Relaxed structures: Fm-3m NaCl(100) on P-4m2 AlInP2(100) [zincblende (110)]

3 cells of NaCl(100) on 2 of AlInP2(100), with [011] along [010]; the film is strained by +1.9% and −3.4% in the plane and +0.5% along its normal. The learned potential PET-MAD placed the film on the substrate, for up to three pairs of terminations. DFT then relaxed up to 6 Å on each side of the interface, with the rest of the substrate held and the rest of the film rigid, and the same atoms of each slab alone.

The interface (10 Al, 21 Cl, 10 In, 21 Na and 20 P atoms), relaxed in r2SCAN+rVV10:
82
Lattice="3.9996 0 0 0 11.3759 0 0 0 51.2" pbc="T T F"
P 1.995 3.938 6.605
P 1.995 9.625 6.605
In 3.994 5.266 7.187
In 3.994 10.954 7.187
P 0 1.528 8.743
Al 2.001 2.82 8.694
P 0 7.216 8.743
Al 2.001 8.508 8.694
P 2.001 4.105 10.736
P 2.001 9.793 10.736
In 0.002 5.67 10.783
In 0.002 11.358 10.783
P 0 1.55 12.751
Al 2 2.844 12.751
P 0 7.238 12.751
Al 2 8.532 12.751
In 0 0 14.751
P 2 4.138 14.751
In 0 5.688 14.751
P 2 9.826 14.751
P 0 1.55 16.751
Al 2 2.844 16.751
P 0 7.238 16.751
Al 2 8.532 16.751
In 0 0 18.751
P 2 4.138 18.751
In 0 5.688 18.751
P 2 9.826 18.751
Al 1.999 8.508 20.707
P 3.999 1.549 20.768
Al 1.999 2.855 20.768
P 3.999 7.206 20.778
P 1.998 9.873 22.647
In 3.998 0.045 22.828
P 1.998 4.138 22.803
In 3.998 5.678 22.833
Al 1.998 8.205 24.248
Al 1.998 2.635 24.666
P 3.997 1.418 24.905
P 3.998 7.2 24.928
Cl 1.997 3.722 26.787
Na 3.997 5.675 27.417
Na 3.996 1.491 27.702
Na 3.997 9.23 27.886
Cl 1.997 11.085 27.928
Cl 1.997 7.388 28.017
Cl 3.997 1.742 30.515
Cl 3.997 5.409 30.53
Na 1.998 11.139 30.624
Na 1.997 3.6 30.689
Na 1.998 7.36 30.662
Cl 3.997 9.266 30.709
Na 3.997 1.68 33.422
Cl 1.997 3.576 33.422
Na 3.997 5.472 33.422
Cl 1.997 7.368 33.422
Na 3.997 9.264 33.422
Cl 1.997 11.16 33.422
Cl 3.997 1.68 36.211
Na 1.997 3.576 36.211
Cl 3.997 5.472 36.211
Na 1.997 7.368 36.211
Cl 3.997 9.264 36.211
Na 1.997 11.16 36.211
Na 3.997 1.68 39
Cl 1.997 3.576 39
Na 3.997 5.472 39
Cl 1.997 7.368 39
Na 3.997 9.264 39
Cl 1.997 11.16 39
Cl 0 1.681 41.776
Na 2.007 3.582 41.806
Cl 0 5.473 41.776
Na 2.007 7.374 41.806
Cl 0 9.265 41.776
Na 2.007 11.166 41.806
Na 0 1.68 44.521
Na 0 5.472 44.521
Na 0 9.264 44.521
Cl 1.999 3.575 44.63
Cl 1.999 7.367 44.63
Cl 1.999 11.159 44.63

The strained slab of Fm-3m NaCl(100) alone (21 Cl and 21 Na atoms), relaxed in r2SCAN+rVV10:
42
Lattice="3.9996 0 0 0 11.3759 0 0 0 30.24" pbc="T T F"
Cl 1.994 3.589 6.711
Cl 1.994 7.381 6.71
Cl 1.995 11.173 6.705
Na 3.993 1.694 6.813
Na 3.994 5.481 6.811
Na 3.993 9.278 6.822
Na 1.994 3.59 9.519
Na 1.993 7.382 9.513
Na 1.994 11.176 9.518
Cl 3.994 1.693 9.552
Cl 3.993 5.484 9.552
Cl 3.993 9.278 9.556
Na 3.993 1.694 12.327
Cl 1.993 3.59 12.327
Na 3.993 5.486 12.327
Cl 1.993 7.382 12.327
Na 3.993 9.278 12.327
Cl 1.993 11.174 12.327
Cl 3.993 1.694 15.116
Na 1.993 3.59 15.116
Cl 3.993 5.486 15.116
Na 1.993 7.382 15.116
Cl 3.993 9.278 15.116
Na 1.993 11.174 15.116
Na 3.993 1.694 17.905
Cl 1.993 3.59 17.905
Na 3.993 5.486 17.905
Cl 1.993 7.382 17.905
Na 3.993 9.278 17.905
Cl 1.993 11.174 17.905
Cl 3.995 1.695 20.681
Na 2.002 3.596 20.711
Cl 3.995 5.487 20.681
Na 2.002 7.388 20.711
Cl 3.995 9.279 20.681
Na 2.002 11.18 20.711
Na 3.995 1.694 23.426
Na 3.995 5.486 23.426
Na 3.995 9.278 23.426
Cl 1.995 3.589 23.535
Cl 1.995 7.381 23.535
Cl 1.995 11.173 23.535

The interface (10 Al, 21 Cl, 10 In, 21 Na and 20 P atoms), relaxed in r2SCAN+rVV10:
82
Lattice="3.9996 0 0 0 11.3759 0 0 0 51.2" pbc="T T F"
P 3.997 1.447 6.656
P 3.997 7.135 6.656
Al 1.998 2.474 7.331
Al 1.998 8.162 7.331
In 0.002 0.021 8.781
In 0.002 5.709 8.781
P 2 4.163 8.949
P 2 9.851 8.949
P 0.001 1.526 10.868
Al 2.001 2.829 10.926
P 0.001 7.214 10.868
Al 2.001 8.517 10.926
In 0 0 12.897
P 2 4.138 12.897
In 0 5.688 12.897
P 2 9.826 12.897
P 0 1.55 14.897
Al 2 2.844 14.897
P 0 7.238 14.897
Al 2 8.532 14.897
In 0 0 16.897
P 2 4.138 16.897
In 0 5.688 16.897
P 2 9.826 16.897
P 0 1.55 18.897
Al 2 2.844 18.897
P 0 7.238 18.897
Al 2 8.532 18.897
P 1.998 4.169 20.866
In 3.998 5.728 20.927
P 1.999 9.799 20.903
In 3.999 11.351 20.888
Al 1.998 2.839 22.838
P 3.998 1.553 22.875
P 3.997 7.277 22.981
Al 1.998 8.598 22.983
In 3.997 5.337 24.582
In 3.997 11.197 24.694
P 1.997 3.938 24.889
P 1.997 9.75 25.027
Cl 3.996 1.236 27.257
Na 1.996 3.264 27.612
Cl 3.996 5.322 27.679
Na 1.996 7.215 27.803
Na 1.996 10.742 27.821
Cl 3.996 8.968 28.044
Cl 1.996 3.268 30.412
Na 3.995 5.212 30.52
Na 3.995 1.391 30.553
Cl 1.996 7.059 30.626
Cl 1.996 10.931 30.586
Na 3.995 8.971 30.668
Cl 3.995 1.401 33.365
Na 1.996 3.297 33.365
Cl 3.995 5.193 33.365
Na 1.996 7.089 33.365
Cl 3.995 8.985 33.365
Na 1.996 10.881 33.365
Na 3.995 1.401 36.154
Cl 1.996 3.297 36.154
Na 3.995 5.193 36.154
Cl 1.996 7.089 36.154
Na 3.995 8.985 36.154
Cl 1.996 10.881 36.154
Cl 3.995 1.401 38.944
Na 1.996 3.297 38.944
Cl 3.995 5.193 38.944
Na 1.996 7.089 38.944
Cl 3.995 8.985 38.944
Na 1.996 10.881 38.944
Na 0.005 1.407 41.75
Cl 1.998 3.298 41.719
Na 0.005 5.199 41.75
Cl 1.998 7.09 41.719
Na 0.005 8.991 41.75
Cl 1.998 10.882 41.719
Na 1.998 3.297 44.464
Na 1.998 7.089 44.464
Na 1.998 10.881 44.464
Cl 3.997 1.399 44.573
Cl 3.997 5.191 44.573
Cl 3.997 8.983 44.573
